Relaxed structures: amorphous Si76Al24 oxynitride with 34% N

A learned potential made each cell by melting and quenching, and DFT then relaxed it at 0 K.

A cell of the glass, with its volume free (Al9N21O40Si29), relaxed in r2SCAN+rVV10:
99
Lattice="10.5551 0 0 0 10.5551 0 0 0 10.5551" pbc="T T T"
N 9.315 1.17 0.085
Si 5.958 0.278 0.168
O 2.799 2.346 0.307
N 5.979 7.61 0.569
Si 4.429 8.538 0.559
N 9.067 3.902 0.779
O 0.805 8.523 0.814
Si 10.217 5.17 0.889
O 7.298 10.197 0.872
O 4.039 5.357 0.959
O 1.122 4.332 1.194
Si 8.509 0.559 1.475
Al 3.893 2.123 1.542
O 5.313 0.974 1.565
N 3.443 8.995 1.897
Si 1.802 8.375 1.992
N 5.165 3.306 2.214
Si 6.628 7.427 2.188
N 7.785 1.916 2.265
Si 4.818 4.944 2.32
Si 8.731 3.313 2.388
N 8.227 7.255 2.426
O 10.166 5.549 2.495
O 1.903 6.831 2.52
O 9.474 10.337 2.492
Si 6.171 2.043 2.698
O 5.866 6.065 2.724
Al 0.741 4.179 2.987
O 3.223 1.259 3.054
O 10.158 2.894 3.05
O 5.944 8.688 3.073
O 8.004 4.476 3.239
N 1.447 9.524 3.244
Si 3.062 10.062 3.195
Si 8.726 5.998 3.329
O 3.691 5.062 3.476
Si 10.472 10.062 3.739
Si 2.489 6.078 3.813
N 5.873 1.537 4.293
N 1.482 4.879 4.505
O 0.218 0.884 4.56
Si 4.151 1.346 4.564
Si 5.506 9.082 4.589
N 4.08 10.107 4.561
O 9.725 9.028 4.736
O 2.983 7.221 4.84
N 9.324 6.196 4.882
O 8.393 1.349 5.517
Si 9.923 1.836 5.525
N 5.508 7.671 5.615
Si 9.517 7.684 5.595
Si 6.821 0.942 5.657
N 3.506 2.413 5.662
O 9.875 3.431 5.723
N 6.644 9.804 5.672
Al 0.022 5.174 5.805
Al 2.706 4.094 5.891
Si 4.049 6.976 6.049
O 0.5 7.304 6.272
N 4.004 5.374 6.549
O 8.314 7.921 6.687
Si 6.732 8.366 6.688
O 1.33 9.764 6.686
O 0.298 1.68 6.978
O 1.302 4.343 6.967
N 6.137 1.55 7.109
O 3.232 8.033 7.198
Si 1.499 8.232 7.208
Al 4.26 1.939 7.33
O 6.64 4.762 7.305
O 9.469 5.058 7.545
Si 1.36 0.531 7.643
Al 10.473 3.474 7.618
Si 5.051 4.754 7.726
O 2.878 0.96 7.926
Si 8.004 4.801 8.212
N 6.044 8.078 8.242
O 8.378 0.48 8.267
O 4.466 3.377 8.27
Si 7.24 1.679 8.392
N 8.295 3.099 8.699
O 1.09 7.974 8.679
Al 4.294 8.673 8.67
O 0.501 0.198 8.96
O 5.098 5.731 9.153
O 7.645 5.975 9.33
O 0.285 3.176 9.393
Si 9.492 10.531 9.376
O 2.505 5.021 9.468
Si 6.378 6.991 9.539
O 9.236 9.002 9.714
O 6.4 1.519 9.785
N 3.527 7.617 10
Al 10.554 7.896 10.001
Si 9.333 2.785 10.096
Si 3.635 5.951 10.076
N 4.766 9.877 10.068
Al 1.861 3.624 10.262
O 10.249 6.215 10.303

A cell of the glass, with its volume free (Al9N21O42Si30), relaxed in r2SCAN+rVV10:
102
Lattice="10.7864 0 0 0 10.7864 0 0 0 10.7864" pbc="T T T"
O 3.452 4.974 0.145
Si 7.341 1.266 0.218
O 7.934 10.542 0.305
Si 9.566 7.219 0.403
N 5.66 1.136 0.472
N 10.56 8.72 0.703
Al 3.236 6.542 0.825
O 1.39 3.539 0.866
N 5.838 8.967 1.04
O 10.172 0.565 1.056
Al 0.44 4.908 1.198
O 8.62 6.609 1.624
O 7.349 2.293 1.677
O 1.55 6.296 1.724
Si 5.543 2.018 1.854
O 4.529 3.239 1.98
N 3.921 7.58 2.251
Si 4.844 9.025 2.355
Si 10.244 9.002 2.38
O 8.615 9.121 2.377
O 3.741 10.211 2.591
Si 10.041 0.849 2.682
O 10.367 2.395 3.038
N 10.459 5.118 3.079
O 3.408 5.265 3.125
Si 9.19 6.424 3.128
Si 4.527 4.165 3.339
O 5.93 4.983 3.282
Si 0.929 6.485 3.268
N 10.446 7.585 3.273
N 0.289 10.308 3.326
Si 7.5 2.031 3.389
N 8.482 0.679 3.479
N 5.834 1.541 3.475
Si 3.619 6.767 3.714
Al 7.678 9.772 3.669
Al 2.426 10.489 3.724
O 5.901 9.276 3.783
O 7.836 3.517 3.962
Si 10.643 3.646 4.057
O 1.465 3.689 4.167
Si 7.056 4.939 4.438
N 8.037 6.393 4.409
N 2.031 6.914 4.449
N 2.847 1.281 4.465
Si 4.548 1.665 4.644
N 4.161 3.348 4.766
O 4.684 7.135 4.851
O 8.81 9.023 4.963
O 3.008 9.244 4.981
Si 2.516 2.864 5.068
Al 10.363 10.035 5.162
Al 4.807 8.828 5.256
N 9.927 3.636 5.623
Si 1.994 8.096 5.724
O 10.171 0.832 5.756
O 6.379 4.731 5.847
Si 8.724 7.512 5.761
O 10.049 6.535 5.934
O 0.638 8.92 5.947
O 5.087 0.946 5.953
Si 9.631 2.099 6.59
O 2.054 3.098 6.596
Si 9.762 5.052 6.639
N 5.156 9.355 6.906
O 8.09 2.013 7.007
O 2.689 7.436 7.068
Si 4.662 0.159 7.344
N 8.149 8.161 7.252
Si 6.668 5.118 7.413
O 8.328 5.252 7.355
O 2.974 0.212 7.686
O 5.981 6.523 7.743
O 10.679 2.259 7.847
Si 1.053 3.403 7.842
N 0.151 4.874 7.829
Al 6.315 8.241 7.77
Al 6.896 2.258 8.297
O 6.284 3.885 8.323
N 5.386 1.15 8.533
O 10.285 7.386 8.62
Si 9.069 8.435 8.633
Si 2.571 7.552 8.71
O 1.777 8.928 8.861
O 1.941 3.585 9.135
Si 0.183 5.988 9.094
Si 2.324 10.432 9.11
O 9.626 9.876 9.179
O 1.749 6.325 9.316
N 6.317 9.065 9.343
O 7.867 2.079 9.78
O 1.005 0.238 9.9
Si 4.514 1.101 9.999
O 3.698 7.569 9.985
N 3.648 10.425 10.141
O 8.371 7.941 10.234
Al 4.754 9.007 10.26
O 3.536 2.296 10.482
Si 2.636 3.619 10.598
N 10.298 5.78 10.649
Si 10.502 10.265 10.566
Si 7.12 9.15 10.768

A cell of the glass, with its volume free (Al10N22O42Si30), relaxed in r2SCAN+rVV10:
104
Lattice="10.9427 0 0 0 10.9427 0 0 0 10.9427" pbc="T T T"
Si 10.786 2.648 0.086
Si 4.65 4.721 0.115
N 1.173 6.522 0.106
O 0.764 10.503 0.268
N 1.383 2.102 0.426
Si 3.101 2.006 0.498
N 7.421 3.322 0.962
N 3.85 3.493 1.027
Al 5.16 7.501 1.04
N 5.547 5.694 1.149
Si 7.186 6.071 1.158
Si 7.267 1.638 1.304
Si 1.284 0.622 1.467
Si 8.053 8.853 1.515
N 3.036 0.742 1.71
O 8.649 0.935 1.668
N 10.204 3.308 1.668
O 6.867 7.649 1.697
Si 1.419 6.514 1.799
O 4.046 8.509 1.782
O 9.464 8.218 1.867
O 2.863 5.756 2.031
Si 8.558 3.898 2.087
N 8.43 5.533 2.08
Si 3.265 4.254 2.442
O 1.658 7.911 2.543
O 7.355 9.892 2.469
O 6.348 1.539 2.723
N 0.21 5.756 2.713
Al 9.719 1.71 2.84
O 1.858 3.522 2.841
Al 9.605 6.749 2.797
N 0.397 0.885 2.896
Si 0.301 4.104 2.939
Si 3.083 8.476 3.102
Si 3.449 0.293 3.362
N 8.397 2.995 3.51
O 2.537 9.911 3.604
Al 6.53 10.825 3.601
O 4.221 4.315 3.724
O 4.876 10.655 3.799
Al 1.271 1.89 4.185
O 2.934 1.468 4.346
Si 7.101 2.276 4.259
O 8.811 7.076 4.282
O 3.885 7.69 4.281
N 10.909 3.278 4.397
O 6.486 5.551 4.546
N 7.501 0.758 4.934
Si 5.241 4.59 4.921
O 5.994 3.138 5.122
Si 7.622 6.54 5.151
O 6.672 7.781 5.636
Al 3.942 7.303 5.944
Si 0.212 3.596 6.043
O 4.288 5.41 6.12
O 0.995 2.019 6.218
N 1.115 5.021 6.295
O 9.2 9.904 6.339
Si 7.93 0.031 6.423
O 8.317 5.955 6.509
O 2.318 7.422 6.506
O 0.855 10.299 6.661
O 6.631 10.06 6.843
Si 1.01 6.634 7.037
N 10.548 7.708 7.143
Si 6.546 8.489 7.071
Si 1.489 0.755 7.209
O 9.999 3.463 7.201
Al 2.738 4.86 7.221
Si 10.496 9.463 7.235
O 3.098 0.844 7.286
O 4.933 8.121 7.426
O 8.303 0.919 7.684
Si 9.064 6.867 7.651
O 3.287 3.409 7.885
O 5.434 1.619 8.147
N 7.692 7.873 8.24
Si 3.821 1.96 8.253
N 1.705 5.985 8.548
Si 9.469 4.098 8.604
N 9.676 5.764 8.747
O 1.06 0.906 8.752
O 10.375 9.884 8.845
N 8.119 3.303 9.113
Al 4.517 8.725 9.123
Al 8.421 1.47 9.268
O 5.286 10.213 9.418
Si 5.374 0.838 9.616
O 2.976 8.229 9.636
Si 0.078 0.12 9.821
Al 0.246 5.647 9.758
O 10.724 3.887 9.878
O 5.594 4.026 9.919
Si 2.451 6.74 9.915
Si 7.323 7.845 9.92
N 3.839 1.552 9.965
O 3.711 5.752 10.22
O 5.663 7.857 10.21
N 9.929 1.366 10.255
Si 6.954 3.26 10.273
N 6.763 1.408 10.508
O 7.742 6.41 10.574
O 7.938 9.078 10.815

A cell of the glass, with its volume free (Al10N22O42Si30), relaxed in r2SCAN+rVV10:
104
Lattice="10.9053 0 0 0 10.9053 0 0 0 10.9053" pbc="T T T"
O 3.311 10.174 0.283
Si 3.151 0.85 0.384
O 6.653 1.487 0.449
Si 4.726 6.656 0.372
Si 6.945 10.75 0.588
O 10.814 2.918 0.676
N 6.197 5.847 0.681
O 1.755 8.102 0.859
Al 4.425 9.112 0.94
O 8.373 10.405 1.237
O 7.712 3.709 1.301
O 5.717 10.202 1.602
O 7.482 8.066 1.729
N 4.379 7.553 1.763
Al 6.338 2.636 1.854
N 3.729 1.227 2.006
O 4.878 3.53 1.953
Si 7.072 6.538 2.094
N 10.169 8.345 2.133
Si 0.452 2.667 2.201
Si 8.66 9.107 2.196
Si 0.993 8.062 2.277
N 1.979 3.342 2.507
O 0.231 1.065 2.623
N 8.599 5.839 2.63
Si 3.619 2.827 2.742
Si 8.679 4.154 2.688
Si 5.007 0.349 2.758
N 0.715 6.437 2.802
Si 9.981 6.82 3.046
N 6.364 1.269 3.145
O 3.495 5.428 3.149
N 10.246 3.646 3.164
Al 1.825 5.068 3.172
Si 4.461 6.695 3.192
O 6.058 6.31 3.349
O 1.925 8.984 3.282
O 4.367 10.091 3.632
O 7.654 3.391 3.728
O 8.34 9.435 3.774
Si 10.593 0.675 4.129
O 9.065 1.233 4.139
Si 7.551 1.801 4.215
O 4.008 2.693 4.345
Si 3.216 9.152 4.289
N 3.96 7.642 4.512
O 9.767 7.364 4.574
Al 0.008 3.502 4.868
O 0.683 1.806 4.95
O 1.367 4.681 4.981
Si 9.369 8.917 4.97
N 10.666 10.104 4.954
O 7.168 1.742 5.756
N 2.893 9.917 5.774
O 3.884 5.354 5.894
Al 4.351 2.738 6.043
Si 4.396 6.937 5.983
O 5.996 7.142 6.203
Si 2.397 4.828 6.298
Al 1.106 9.909 6.277
N 5.959 9.883 6.345
N 8.577 8.65 6.492
O 2.635 3.183 6.647
O 4.548 1.036 6.657
Al 1.256 2.012 6.659
O 10.661 3.178 6.669
Si 4.272 10.25 6.732
Al 6.366 0.693 6.797
Si 6.863 8.464 6.754
O 5.528 3.593 7.075
O 3.451 7.624 7.101
N 0.583 8.336 7.065
N 1.019 0.456 7.452
N 1.771 5.7 7.562
O 8.239 3.473 7.687
Si 1.9 7.435 7.688
Si 9.868 8.539 7.779
Si 6.685 3.286 8.128
Si 9.776 3.262 8.089
O 4.314 9.849 8.345
Si 10.589 0.356 8.441
O 6.547 1.627 8.366
O 6.605 8.23 8.364
O 10.331 4.654 8.689
O 9.611 7.219 8.677
N 9.671 9.973 8.657
N 10.283 1.938 9.1
Al 1.228 4.868 9.062
O 2.139 7.934 9.219
Si 5.549 9.122 9.18
O 1.664 3.272 9.446
O 6.54 3.89 9.651
Si 9.937 6.03 9.716
Al 5.674 1.175 9.837
N 6.317 10.356 10.003
O 4.071 1.607 10.181
Si 0.668 2.321 10.277
N 0.632 6.026 10.326
O 4.948 8.107 10.355
N 8.696 5.542 10.586
Si 1.915 7.058 10.553
O 3.31 6.091 10.678
Si 7.32 4.795 10.818
O 1.573 1.13 10.901
